Relaxed crystal structures

Ti3Fe4Ge (P4/mmm), relaxed in r2SCAN:
{"group": "P4/mmm", "cell": {"a": 4.109, "c": 5.815}, "sites": [["Ge", "1a", 0, 0, 0], ["Ti", "1b", 0, 0, 0.5], ["Ti", "1c", 0.5, 0.5, 0], ["Ti", "1d", 0.5, 0.5, 0.5], ["Fe", "4i", 0, 0.5, 0.2514]]}

Fe4Al2GeSi (P4/mmm), relaxed in r2SCAN:
{"group": "P4/mmm", "cell": {"a": 3.962, "c": 5.611}, "sites": [["Ge", "1a", 0, 0, 0], ["Al", "1b", 0, 0, 0.5], ["Al", "1c", 0.5, 0.5, 0], ["Si", "1d", 0.5, 0.5, 0.5], ["Fe", "4i", 0, 0.5, 0.2542]]}

Fe4GeSi4 (P4mm), relaxed in r2SCAN:
{"group": "P4mm", "cell": {"a": 2.732, "c": 13.421}, "sites": [["Ge", "1a", 0, 0, 0], ["Fe", "1b", 0.5, 0.5, 0.1116], ["Si", "1a", 0, 0, 0.2132], ["Fe", "1b", 0.5, 0.5, 0.3158], ["Si", "1a", 0, 0, 0.4164], ["Fe", "1b", 0.5, 0.5, 0.5185], ["Si", "1a", 0, 0, 0.6193], ["Fe", "1b", 0.5, 0.5, 0.7233], ["Si", "1a", 0, 0, 0.8206]]}

Fe4AlGeSi3 (P4mm), relaxed in r2SCAN:
{"group": "P4mm", "cell": {"a": 2.756, "c": 13.506}, "sites": [["Ge", "1a", 0, 0, 0], ["Fe", "1b", 0.5, 0.5, 0.1099], ["Si", "1a", 0, 0, 0.2114], ["Fe", "1b", 0.5, 0.5, 0.3102], ["Si", "1a", 0, 0, 0.4148], ["Fe", "1b", 0.5, 0.5, 0.5074], ["Al", "1a", 0, 0, 0.6187], ["Fe", "1b", 0.5, 0.5, 0.7323], ["Si", "1a", 0, 0, 0.8213]]}

Fe5AlGeSi3 (R3m), relaxed in r2SCAN:
{"group": "R3m", "cell": {"a": 3.909, "c": 24.015}, "sites": [["Ge", "3a", 0, 0, 0], ["Fe", "3a", 0, 0, 0.0987], ["Al", "3a", 0, 0, 0.1994], ["Fe", "3a", 0, 0, 0.3013], ["Si", "3a", 0, 0, 0.4012], ["Fe", "3a", 0, 0, 0.4974], ["Si", "3a", 0, 0, 0.5963], ["Fe", "3a", 0, 0, 0.7013], ["Si", "3a", 0, 0, 0.8012], ["Fe", "3a", 0, 0, 0.901]]}

Fe4AlGeSi4 (P4/mmm), relaxed in r2SCAN:
{"group": "P4/mmm", "cell": {"a": 2.745, "c": 15.802}, "sites": [["Ge", "1a", 0, 0, 0], ["Si", "2g", 0, 0, 0.1534], ["Fe", "2h", 0.5, 0.5, 0.233], ["Si", "2g", 0, 0, 0.3263], ["Fe", "2h", 0.5, 0.5, 0.4046], ["Al", "1b", 0, 0, 0.5]]}

Fe4AlGeSi4 (Pmma), no spin, relaxed in r2SCAN:
{"group": "Pmma", "cell": {"a": 3.887, "b": 15.738, "c": 3.899}, "sites": [["Ge", "2e", 0.25, 0, 0.2017], ["Si", "4k", 0.25, 0.1522, 0.257], ["Fe", "4k", 0.25, 0.2328, 0.752], ["Si", "4k", 0.25, 0.3258, 0.2504], ["Fe", "4k", 0.25, 0.4046, 0.75], ["Al", "2f", 0.25, 0.5, 0.2499]]}

Fe4AlGe2Si4 (P4/mmm), no spin, relaxed in r2SCAN:
{"group": "P4/mmm", "cell": {"a": 2.727, "c": 18.975}, "sites": [["Ge", "2g", 0, 0, 0.0776], ["Si", "2g", 0, 0, 0.2078], ["Fe", "2h", 0.5, 0.5, 0.2781], ["Si", "2g", 0, 0, 0.3537], ["Fe", "2h", 0.5, 0.5, 0.4206], ["Al", "1b", 0, 0, 0.5]]}

Fe4AlGe2Si4 (I4/mmm), no spin, relaxed in r2SCAN:
{"group": "I4/mmm", "cell": {"a": 2.724, "c": 39.318}, "sites": [["Al", "2a", 0, 0, 0], ["Si", "4e", 0, 0, 0.0708], ["Si", "4e", 0, 0, 0.1413], ["Ge", "4e", 0, 0, 0.2038], ["Fe", "4e", 0, 0, 0.3928], ["Fe", "4e", 0, 0, 0.4617]]}

Fe8AlGe2Si8 (P4/mmm), relaxed in r2SCAN:
{"group": "P4/mmm", "cell": {"a": 2.722, "c": 30.11}, "sites": [["Ge", "2g", 0, 0, 0.0517], ["Si", "2g", 0, 0, 0.1336], ["Fe", "2h", 0.5, 0.5, 0.1795], ["Si", "2g", 0, 0, 0.2252], ["Fe", "2h", 0.5, 0.5, 0.2703], ["Si", "2g", 0, 0, 0.3163], ["Fe", "2h", 0.5, 0.5, 0.3603], ["Si", "2g", 0, 0, 0.4081], ["Fe", "2h", 0.5, 0.5, 0.4498], ["Al", "1b", 0, 0, 0.5]]}

Fe8Ge2Si9 (P4/mmm), no spin, relaxed in r2SCAN:
{"group": "P4/mmm", "cell": {"a": 2.711, "c": 30.058}, "sites": [["Ge", "2g", 0, 0, 0.0526], ["Si", "2g", 0, 0, 0.1346], ["Fe", "2h", 0.5, 0.5, 0.1812], ["Si", "2g", 0, 0, 0.2265], ["Fe", "2h", 0.5, 0.5, 0.2728], ["Si", "2g", 0, 0, 0.3176], ["Fe", "2h", 0.5, 0.5, 0.3637], ["Si", "2g", 0, 0, 0.4088], ["Fe", "2h", 0.5, 0.5, 0.4545], ["Si", "1b", 0, 0, 0.5]]}

Fe8Ge2Si9 (P4/mmm), relaxed in r2SCAN:
{"group": "P4/mmm", "cell": {"a": 2.711, "c": 30.058}, "sites": [["Ge", "2g", 0, 0, 0.0526], ["Si", "2g", 0, 0, 0.1346], ["Fe", "2h", 0.5, 0.5, 0.1812], ["Si", "2g", 0, 0, 0.2265], ["Fe", "2h", 0.5, 0.5, 0.2728], ["Si", "2g", 0, 0, 0.3176], ["Fe", "2h", 0.5, 0.5, 0.3637], ["Si", "2g", 0, 0, 0.4088], ["Fe", "2h", 0.5, 0.5, 0.4545], ["Si", "1b", 0, 0, 0.5]]}

Fe8Ge2Si9 (Cmmm), relaxed in r2SCAN:
{"group": "Cmmm", "cell": {"a": 3.833, "b": 61.334, "c": 3.835}, "sites": [["Si", "2a", 0, 0, 0], ["Si", "2c", 0.5, 0, 0.5], ["Si", "4i", 0, 0.0447, 0], ["Si", "4i", 0, 0.0894, 0], ["Si", "4i", 0, 0.1341, 0], ["Si", "4i", 0, 0.1806, 0], ["Si", "4j", 0, 0.4553, 0.5], ["Si", "4j", 0, 0.4106, 0.5], ["Si", "4j", 0, 0.3659, 0.5], ["Si", "4j", 0, 0.321, 0.5], ["Fe", "4j", 0, 0.0223, 0.5], ["Fe", "4j", 0, 0.0669, 0.5], ["Fe", "4j", 0, 0.1116, 0.5], ["Fe", "4j", 0, 0.1576, 0.5], ["Fe", "4i", 0, 0.4777, 0], ["Fe", "4i", 0, 0.4333, 0], ["Fe", "4i", 0, 0.389, 0], ["Fe", "4i", 0, 0.3449, 0], ["Ge", "4i", 0, 0.2894, 0], ["Ge", "4j", 0, 0.2621, 0.5]]}

Fe8Ge2Si9 (P-4c2), relaxed in r2SCAN:
{"group": "P-4c2", "cell": {"a": 5.295, "c": 34.288}, "sites": [["Fe", "2c", 0, 0, 0], ["Fe", "4g", 0, 0, 0.1209], ["Fe", "2a", 0, 0, 0.25], ["Fe", "4h", 0.5, 0.5, 0.062], ["Fe", "4h", 0.5, 0.5, 0.1939], ["Fe", "4i", 0, 0.5, 0.0316], ["Fe", "4i", 0, 0.5, 0.154], ["Fe", "4i", 0, 0.5, 0.2876], ["Fe", "4i", 0, 0.5, 0.4092], ["Si", "4e", 0.323, 0.323, 0.25], ["Ge", "8j", 0.2327, 0.3513, 0.3544], ["Si", "8j", 0.1705, 0.176, 0.4396], ["Si", "8j", 0.3528, 0.2102, 0.5222], ["Si", "8j", 0.2003, 0.3489, 0.5996], ["Si", "8j", 0.1306, 0.2726, 0.7048]]}
